Relaxed structures: Pnma Sr3SiO(010) on I4/mmm Ca4P2O(001)

2 cells of Sr3SiO(010) on 5 of Ca4P2O(001), with [101] along [2-10]; the film is strained by −0.3% and −0.4% in the plane and +0.4% along its normal. The learned potential PET-MAD placed the film on the substrate, for up to three pairs of terminations. DFT then relaxed up to 6 Å on each side of the interface, with the rest of the substrate held and the rest of the film rigid, and the same atoms of each slab alone.

The interface (60 Ca, 35 O, 30 P, 20 Si and 60 Sr atoms), relaxed in r2SCAN+rVV10:
205
Lattice="4.4829 8.9659 0 -8.9659 4.4829 0 0 0 60.48" pbc="T T F"
Ca 0.003 0.005 6.581
Ca -4.48 4.488 6.581
Ca 0.002 4.488 6.581
Ca -4.48 8.971 6.581
Ca 0.003 8.971 6.581
P -2.247 2.239 7.03
P -6.73 6.722 7.03
P -2.247 6.722 7.03
P 2.236 6.722 7.03
P -2.247 11.205 7.03
Ca -0.003 2.241 9.094
Ca -6.727 4.482 9.091
O -4.484 4.481 9.05
Ca -2.244 4.482 9.091
O -0.001 4.481 9.05
Ca 2.239 4.482 9.091
Ca -4.486 6.724 9.094
Ca -0.003 6.724 9.094
O -4.484 8.964 9.05
Ca -2.244 8.965 9.091
O -0.001 8.964 9.05
Ca 2.239 8.965 9.091
O 4.482 8.964 9.05
Ca -4.486 11.207 9.094
Ca -0.003 11.207 9.094
P -2.241 2.241 11.151
P -6.724 6.724 11.151
P -2.241 6.724 11.151
P 2.241 6.724 11.151
P -2.241 11.207 11.151
Ca 0 0 11.71
Ca -4.483 4.483 11.71
Ca 0 4.483 11.71
Ca -4.483 8.966 11.71
Ca 0 8.966 11.71
Ca -2.241 2.241 14.014
Ca -6.724 6.724 14.014
Ca -2.241 6.724 14.014
Ca 2.241 6.724 14.014
Ca -2.241 11.207 14.014
P 0 0 14.573
P -4.483 4.483 14.573
P 0 4.483 14.573
P -4.483 8.966 14.573
P 0 8.966 14.573
Ca -4.483 2.241 16.614
O -2.241 2.241 16.614
Ca 0 2.241 16.614
Ca -6.724 4.483 16.614
Ca -2.241 4.483 16.614
Ca 2.241 4.483 16.614
O -6.724 6.724 16.614
Ca -4.483 6.724 16.614
O -2.241 6.724 16.614
Ca 0 6.724 16.614
O 2.241 6.724 16.614
Ca -2.242 8.966 16.614
Ca 2.241 8.966 16.614
Ca -4.483 11.207 16.614
O -2.241 11.207 16.614
P 0 0 18.655
P -4.483 4.483 18.655
P 0 4.483 18.655
P -4.483 8.966 18.655
P 0 8.966 18.655
Ca -2.241 2.241 19.214
Ca -6.724 6.724 19.214
Ca -2.241 6.724 19.214
Ca 2.241 6.724 19.214
Ca -2.241 11.207 19.214
Ca 0 0 21.518
Ca -4.483 4.483 21.518
Ca 0 4.483 21.518
Ca -4.483 8.966 21.518
Ca 0 8.966 21.518
P -2.241 2.241 22.077
P -6.724 6.724 22.077
P -2.241 6.724 22.077
P 2.241 6.724 22.077
P -2.241 11.207 22.077
O -4.491 4.498 23.966
Ca 0.013 6.722 24.05
O -4.464 13.436 23.998
Ca -2.262 4.473 24.062
Ca 2.228 4.459 24.054
Ca -4.493 6.706 24.117
O -4.497 8.961 24.138
Ca -2.249 8.972 24.054
Ca 2.276 8.989 24.147
Ca -4.475 11.221 24.055
Ca 0.015 2.199 24.181
Ca -4.501 2.284 24.15
O -0.013 4.467 24.177
O 0.016 8.978 24.161
Ca -6.714 4.473 24.277
P 2.21 6.663 26.108
P -2.149 6.778 26.109
P -2.274 2.316 26.197
P -2.283 11.068 26.218
P -6.714 6.778 26.271
Ca -0.097 8.953 26.502
Ca -4.554 9.059 26.537
Ca -0.034 4.493 26.569
Ca -4.093 4.712 27.06
Ca -4.434 13.05 27.084
O -3.957 5.684 28.975
O 3.485 8.528 28.976
Sr -2.238 1.52 29.118
Sr 2.21 6.536 29.123
Sr -2.489 7.54 29.095
Sr -6.117 6.453 29.362
Si -4.795 9.098 31.073
Si -0.156 7.173 31.215
Sr -3.418 5.236 31.293
Sr 4.025 8.167 31.297
Sr -1.234 10.757 31.271
Sr 0.656 4.005 31.485
Si -2.198 2.544 31.922
Si -6.637 4.684 31.881
Sr -2.434 8.197 33.453
Sr -5.653 6.964 33.639
Sr 1.066 9.096 33.559
O -1.151 10.328 33.821
Sr -0.06 1.468 33.863
O 1.084 3.743 33.911
O -3.38 5.942 33.933
O 3.407 8.145 33.934
Sr 2.414 5.873 34.072
Sr -4.392 3.594 34.197
Sr -1.136 4.923 34.295
Sr -3.257 11.659 34.272
Si -2.157 2.629 36.432
Sr 1.173 3.286 36.431
Si -6.622 4.812 36.432
Sr -3.551 6.27 36.432
Si 0.102 7.053 36.432
Sr 3.173 8.512 36.432
Si -4.398 9.354 36.432
Sr -1.068 10.011 36.431
Sr -4.274 3.554 38.663
Sr -1.03 5.027 38.667
Sr 2.45 5.796 38.663
Sr -3.271 11.752 38.667
O 1.095 3.668 38.955
O -3.386 5.911 38.954
O 3.338 8.153 38.954
O -1.147 10.393 38.955
Sr -0.266 1.545 39.246
Sr -5.746 6.792 39.244
Sr -2.507 8.269 39.246
Sr 0.979 9.033 39.244
Si -2.381 2.473 41.479
Sr 1.015 4.052 41.479
Si -6.878 4.768 41.479
Sr -3.225 5.553 41.478
Si -0.154 7.01 41.479
Sr 3.5 7.795 41.478
Si -4.622 9.198 41.479
Sr -1.227 10.777 41.479
Sr -0.264 1.545 43.711
Sr -5.745 6.792 43.712
Sr -2.505 8.269 43.711
Sr 0.979 9.034 43.712
O 1.097 3.667 44.002
O -3.387 5.913 44.002
O 3.337 8.154 44.002
O -1.144 10.392 44.002
Sr -4.273 3.554 44.293
Sr -1.03 5.028 44.291
Sr 2.451 5.795 44.293
Sr -3.272 11.752 44.291
Si -2.157 2.629 46.525
Sr 1.173 3.286 46.525
Si -6.622 4.812 46.526
Sr -3.551 6.27 46.525
Si 0.102 7.053 46.526
Sr 3.173 8.512 46.525
Si -4.398 9.354 46.525
Sr -1.068 10.011 46.525
Sr -4.236 3.548 48.732
Sr -1.036 5.06 48.73
Sr 2.489 5.789 48.732
Sr -3.277 11.784 48.73
O -3.38 5.865 49.005
O 3.345 8.107 49.005
O 1.066 3.713 49.075
O -1.175 10.438 49.075
Sr -0.282 1.516 49.405
Sr -5.733 6.76 49.387
Sr -2.523 8.24 49.405
Sr 0.992 9.001 49.387
Si -2.467 2.253 51.52
Si -6.997 4.828 51.49
Si -0.273 7.07 51.49
Si -4.708 8.977 51.52
Sr 1.001 4.261 51.555
Sr -1.241 10.985 51.555
Sr -3.074 5.231 51.823
Sr 3.65 7.472 51.823
Sr -0.286 1.393 53.616
Sr -2.527 8.117 53.616
Sr -5.679 6.642 53.695
Sr 1.045 8.883 53.695
O -3.562 6.216 53.877
O 3.162 8.457 53.877

The strained slab of Pnma Sr3SiO(010) alone (20 O, 20 Si and 60 Sr atoms), relaxed in r2SCAN+rVV10:
100
Lattice="4.4829 8.9659 0 -8.9659 4.4829 0 0 0 38.4" pbc="T T F"
Sr -2.265 1.444 6.74
O -3.755 6.127 6.903
O 2.959 8.356 6.895
Sr 1.89 6.416 6.958
Sr -2.617 8.012 7.049
Sr -5.947 6.292 7.092
Sr -3.202 5.277 9.029
Sr 3.939 8.127 9.025
Si -4.912 9.179 9.061
Si -0.301 7.036 9.206
Sr -1.065 10.781 9.209
Sr 0.721 3.826 9.299
Si -2.234 2.399 9.613
Si -6.641 4.688 9.628
Sr -2.5 8.224 11.309
Sr 1.045 8.994 11.414
Sr -5.657 6.881 11.47
Sr -0.136 1.454 11.68
O 1.081 3.676 11.738
O -1.127 10.341 11.672
O -3.365 5.923 11.777
O 3.398 8.124 11.773
Sr 2.447 5.821 11.854
Sr -4.308 3.581 12.013
Sr -1.073 4.995 12.053
Sr -3.251 11.68 12.054
Si -2.141 2.614 14.254
Sr 1.189 3.271 14.254
Si -6.607 4.797 14.254
Sr -3.536 6.255 14.254
Si 0.117 7.038 14.254
Sr 3.188 8.497 14.254
Si -4.383 9.338 14.254
Sr -1.052 9.996 14.254
Sr -4.259 3.539 16.485
Sr -1.014 5.012 16.489
Sr 2.466 5.78 16.485
Sr -3.255 11.737 16.489
O 1.11 3.653 16.777
O -3.371 5.896 16.776
O 3.353 8.137 16.776
O -1.131 10.378 16.777
Sr -0.25 1.53 17.068
Sr -5.73 6.777 17.066
Sr -2.492 8.254 17.068
Sr 0.994 9.018 17.066
Si -2.365 2.458 19.301
Sr 1.03 4.037 19.302
Si -6.863 4.753 19.301
Sr -3.209 5.538 19.301
Si -0.138 6.995 19.301
Sr 3.515 7.78 19.301
Si -4.607 9.183 19.301
Sr -1.211 10.761 19.302
Sr -0.248 1.53 21.533
Sr -5.73 6.777 21.535
Sr -2.49 8.254 21.533
Sr 0.995 9.018 21.535
O 1.113 3.652 21.824
O -3.372 5.898 21.824
O 3.353 8.139 21.824
O -1.129 10.377 21.824
Sr -4.257 3.539 22.115
Sr -1.015 5.013 22.114
Sr 2.467 5.78 22.115
Sr -3.256 11.737 22.114
Si -2.141 2.614 24.348
Sr 1.189 3.271 24.347
Si -6.607 4.797 24.348
Sr -3.536 6.255 24.348
Si 0.117 7.038 24.348
Sr 3.188 8.497 24.348
Si -4.383 9.338 24.348
Sr -1.052 9.996 24.347
Sr -4.22 3.533 26.555
Sr -1.02 5.045 26.552
Sr 2.504 5.774 26.555
Sr -3.262 11.769 26.552
O -3.364 5.85 26.827
O 3.36 8.092 26.827
O 1.082 3.698 26.897
O -1.16 10.422 26.897
Sr -0.267 1.501 27.227
Sr -5.717 6.744 27.209
Sr -2.508 8.225 27.227
Sr 1.007 8.986 27.209
Si -2.451 2.238 29.343
Si -6.982 4.813 29.313
Si -0.258 7.055 29.313
Si -4.693 8.962 29.343
Sr 1.016 4.246 29.377
Sr -1.225 10.97 29.377
Sr -3.059 5.215 29.645
Sr 3.666 7.457 29.645
Sr -0.27 1.378 31.438
Sr -2.512 8.102 31.438
Sr -5.664 6.627 31.517
Sr 1.061 8.868 31.517
O -3.547 6.201 31.699
O 3.178 8.442 31.699
